Relaxed structures: P63/mmc Ta4AlC3(0001) on P213 RhSi(110)

11 cells of Ta4AlC3(0001) on 3 of RhSi(110), with [5-4-10] along [1-11]; the film is strained by +3.4% and −3.1% in the plane and +0.1% along its normal. The learned potential PET-MAD placed the film on the substrate, for up to three pairs of terminations. DFT then relaxed up to 6 Å on each side of the interface, with the rest of the substrate held and the rest of the film rigid, and the same atoms of each slab alone.

The interface (11 Al, 33 C, 48 Rh, 48 Si and 44 Ta atoms), relaxed in r2SCAN+rVV10:
184
Lattice="4.6776 6.6151 0 -9.3552 6.6151 0 0 0 38.4" pbc="T T F"
Si -6.548 6.529 7.219
Si -1.871 6.529 7.219
Si 2.807 6.529 7.219
Rh -4.191 5.916 7.747
Rh 0.487 5.916 7.747
Rh -4.191 12.531 7.747
Si -2.866 3.903 7.832
Si 1.812 3.903 7.832
Si -2.866 10.518 7.832
Rh -0.572 3.37 8.434
Rh -5.25 9.985 8.434
Rh -0.572 9.985 8.434
Rh -7.508 8.264 8.617
Rh -2.83 8.264 8.617
Rh 1.847 8.264 8.617
Si -0.441 1.096 9.154
Si -5.118 7.711 9.154
Si -0.441 7.711 9.154
Rh -6.586 5.67 9.439
Rh -1.908 5.67 9.439
Rh 2.77 5.67 9.439
Si -4.28 4.977 9.958
Si 0.398 4.977 9.958
Si -4.28 11.592 9.958
Si -1.932 3.285 10.375
Si -6.609 9.9 10.375
Si -1.932 9.9 10.375
Rh 0.469 2.641 10.996
Si -7.472 7.239 10.987
Si -2.795 7.239 10.987
Si 1.883 7.239 10.987
Rh -4.209 9.256 10.996
Rh 0.469 9.256 10.996
Rh -5.139 6.609 11.645
Rh -0.461 6.609 11.645
Rh 4.216 6.609 11.645
Rh -2.802 4.952 12.018
Rh 1.876 4.952 12.018
Rh -2.802 11.567 12.018
Rh -1.886 2.294 12.622
Si -5.108 4.353 12.622
Si -0.431 4.353 12.622
Rh -6.564 8.909 12.622
Rh -1.886 8.909 12.622
Si -5.108 10.968 12.622
Si 0.431 1.654 13.231
Si -4.247 8.269 13.231
Si 0.43 8.269 13.231
Si -6.586 6.615 13.667
Si -1.908 6.615 13.667
Si 2.769 6.615 13.667
Si -2.769 3.916 14.276
Si 1.908 3.916 14.276
Rh -4.225 5.975 14.276
Rh 0.453 5.975 14.276
Si -2.769 10.531 14.276
Rh -4.225 12.59 14.276
Rh -0.462 3.318 14.888
Rh -5.144 9.929 14.934
Rh -0.464 9.928 14.877
Rh -7.481 8.268 15.271
Rh -2.808 8.276 15.268
Rh 1.906 8.256 15.266
Si -0.427 1.039 15.923
Rh -6.591 5.616 15.934
Si -5.141 7.654 15.919
Si -0.428 7.665 15.856
Rh -1.921 5.61 15.965
Rh 2.811 5.591 15.978
Si -4.233 5.007 16.603
Si 0.485 4.971 16.551
Si -4.235 11.585 16.577
Si -1.951 3.391 16.88
Si -1.907 9.955 16.947
Si -6.594 9.951 17.002
Rh 0.47 9.333 17.42
Rh 0.458 2.692 17.451
Si -2.631 7.256 17.544
Si 1.987 7.2 17.589
Rh -4.221 9.225 17.555
Si -7.5 7.147 17.672
Rh -0.37 6.561 18.149
Rh -5.23 6.546 18.23
Rh 4.198 6.605 18.318
Rh -2.838 11.517 18.624
Rh 1.894 4.924 18.786
Rh -2.864 5.43 19.127
Rh -1.969 2.69 19.155
Si -5.119 4.342 19.215
Rh -6.691 8.857 19.203
Rh -1.644 8.91 19.183
Si -5.038 10.778 19.236
Si -0.375 4.54 19.374
Si -3.896 7.923 19.542
Si 0.673 8.086 19.471
Si 0.297 1.801 19.568
Ta -4.762 5.799 21.419
Ta -7.78 6.963 21.42
Ta -2.723 10.564 21.355
Ta -1.445 1.503 21.521
Ta 1.166 3.368 21.466
Ta -1.866 4.542 21.532
Ta 3.656 5.17 21.469
Ta 0.703 6.31 21.455
Ta -2.289 7.524 21.519
Ta -5.28 8.779 21.532
Ta 0.265 9.384 21.524
C -6.637 5.537 22.576
C 4.446 6.762 22.648
C -0.679 3.127 22.663
C -3.699 4.39 22.677
C 1.86 4.968 22.678
C -1.099 6.144 22.664
C -4.095 7.373 22.713
C 1.4 7.956 22.691
C -7.105 8.543 22.672
C -1.576 9.181 22.657
C -4.521 10.395 22.669
Ta 0.465 1.745 23.945
Ta -5.504 4.177 23.917
Ta -5.931 7.164 23.937
Ta -0.394 7.761 23.945
Ta -3.374 8.992 23.94
Ta -6.355 10.17 23.948
Ta -3.794 11.989 23.918
Ta -2.529 2.961 23.967
Ta 0.029 4.769 23.952
Ta -2.937 5.967 23.967
Ta 2.568 6.571 23.958
C -1.383 1.572 25.288
C 1.172 3.373 25.289
C -1.806 4.575 25.291
C -4.787 5.78 25.284
C 0.749 6.384 25.288
C -7.755 6.981 25.281
C -2.238 7.596 25.286
C -5.21 8.785 25.284
C 0.309 9.395 25.282
C -2.661 10.599 25.282
C -5.622 11.796 25.274
Ta -0.237 0.183 26.605
Ta -0.662 3.19 26.605
Ta -3.639 4.393 26.605
Ta 1.889 4.994 26.605
Ta -6.616 5.596 26.605
Ta -1.087 6.197 26.605
Ta -4.064 7.4 26.605
Ta 1.464 8.001 26.605
Ta -7.041 8.603 26.605
Ta -1.513 9.204 26.605
Ta -4.489 10.407 26.605
C 0.483 1.796 27.892
C -2.494 2.999 27.892
C -5.471 4.202 27.892
C 0.058 4.803 27.892
C -2.919 6.006 27.892
C 2.609 6.607 27.892
C -5.896 7.208 27.892
C -0.368 7.81 27.892
C -3.344 9.012 27.892
C -6.321 10.215 27.892
C -3.77 12.019 27.892
Ta -1.34 1.607 29.087
Ta 1.211 3.411 29.087
Ta -1.766 4.614 29.087
Ta -4.742 5.817 29.087
Ta 0.786 6.418 29.087
Ta -7.719 7.02 29.087
Ta -2.191 7.621 29.087
Ta -5.167 8.824 29.087
Ta 0.361 9.425 29.087
Ta -2.616 10.628 29.087
Ta -5.593 11.831 29.087
Al -0.197 0.222 31.28
Al -0.622 3.229 31.28
Al -3.599 4.432 31.28
Al 1.929 5.033 31.28
Al -6.575 5.634 31.28
Al -1.047 6.236 31.28
Al -4.024 7.438 31.28
Al 1.504 8.04 31.28
Al -7.001 8.641 31.28
Al -1.473 9.242 31.28
Al -4.449 10.445 31.28

The strained slab of P63/mmc Ta4AlC3(0001) alone (11 Al, 33 C and 44 Ta atoms), relaxed in r2SCAN+rVV10:
88
Lattice="4.6776 6.6151 0 -9.3552 6.6151 0 0 0 23.04" pbc="T T F"
Ta -1.606 1.567 6.643
Ta 0.945 3.372 6.643
Ta -2.031 4.574 6.643
Ta 3.497 5.176 6.643
Ta -5.008 5.777 6.643
Ta 0.52 6.378 6.643
Ta -7.985 6.98 6.643
Ta -2.457 7.581 6.643
Ta -5.433 8.784 6.643
Ta 0.095 9.385 6.643
Ta -2.882 10.588 6.643
C -0.88 3.184 7.789
C -3.857 4.387 7.79
C 1.672 4.988 7.79
C -6.833 5.59 7.79
C -1.305 6.191 7.789
C 4.223 6.792 7.789
C -4.282 7.394 7.789
C 1.246 7.995 7.79
C -7.258 8.597 7.79
C -1.73 9.198 7.79
C -4.707 10.401 7.789
Ta 0.268 1.794 9.086
Ta -2.709 2.996 9.086
Ta -5.686 4.199 9.086
Ta -0.158 4.801 9.086
Ta -3.134 6.003 9.086
Ta 2.394 6.605 9.086
Ta -6.111 7.206 9.086
Ta -0.583 7.807 9.086
Ta -3.56 9.01 9.086
Ta -6.536 10.213 9.086
Ta -3.985 12.017 9.086
C -1.558 1.609 10.429
C 0.993 3.413 10.429
C -1.984 4.615 10.429
C 3.544 5.217 10.429
C -4.96 5.818 10.429
C 0.568 6.419 10.429
C -7.937 7.021 10.429
C -2.409 7.622 10.429
C -5.386 8.825 10.429
C 0.142 9.426 10.429
C -2.834 10.629 10.429
Ta -0.833 3.225 11.743
Ta -3.81 4.428 11.743
Ta 1.718 5.029 11.743
Ta -6.786 5.631 11.743
Ta -1.258 6.232 11.743
Ta 4.27 6.834 11.743
Ta -4.235 7.435 11.743
Ta 1.293 8.036 11.743
Ta -7.212 8.638 11.743
Ta -1.683 9.239 11.743
Ta -4.66 10.442 11.743
C 0.312 1.831 13.031
C -2.665 3.034 13.031
C -5.641 4.237 13.031
C -0.113 4.838 13.031
C -3.09 6.041 13.031
C 2.438 6.642 13.031
C -6.067 7.243 13.031
C -0.538 7.845 13.031
C -3.515 9.047 13.031
C -6.492 10.25 13.031
C -3.94 12.054 13.031
Ta -1.511 1.642 14.226
Ta 1.04 3.446 14.226
Ta -1.936 4.649 14.226
Ta 3.592 5.251 14.226
Ta -4.913 5.852 14.226
Ta 0.615 6.453 14.226
Ta -7.89 7.055 14.226
Ta -2.362 7.656 14.226
Ta -5.338 8.859 14.226
Ta 0.19 9.46 14.226
Ta -2.787 10.663 14.226
Al -0.793 3.264 16.418
Al -3.77 4.467 16.418
Al 1.758 5.068 16.418
Al -6.746 5.669 16.418
Al -1.218 6.271 16.418
Al 4.31 6.872 16.418
Al -4.195 7.473 16.418
Al 1.333 8.075 16.418
Al -7.171 8.676 16.418
Al -1.643 9.277 16.418
Al -4.62 10.48 16.418
